Relaxed structures from a DFT study of gaseous SnH2Me; name: dihydrido(methyl)tin

They can include metastable forms and fragments. An ion may have rearranged or come apart. Learned potentials proposed many of the starting structures.

The neutral form of SnH2Me (1 C, 5 H and 1 Sn atoms, doublet), relaxed in ωB97X-D3(BJ):
7
pbc="F F F"
Sn -0.319 1.198 -0.109
H 1.072 2.038 0.448
H -0.443 1.428 -1.806
C -0.109 -0.896 0.315
H -0.976 -1.444 -0.052
H 0.787 -1.269 -0.184
H -0.012 -1.054 1.388

The cation of SnH2Me (1 C, 5 H and 1 Sn atoms, charge +1, singlet), relaxed in ωB97X-D3(BJ):
7
pbc="F F F"
Sn 0.133 0.919 -0.579
H 1.385 1.984 -0.209
H -0.863 1.337 -1.872
C -0.143 -0.836 0.52
H -1.065 -1.332 0.221
H 0.715 -1.488 0.336
H -0.163 -0.584 1.583

The anion of SnH2Me (1 C, 5 H and 1 Sn atoms, charge -1, singlet), relaxed in ωB97X-D3(BJ):
7
pbc="F F F"
Sn -0.563 1.328 0.023
H 1.12 1.868 0.35
H -0.306 1.302 -1.757
C -0.111 -0.844 0.303
H -0.951 -1.445 -0.063
H 0.795 -1.15 -0.227
H 0.018 -1.059 1.37
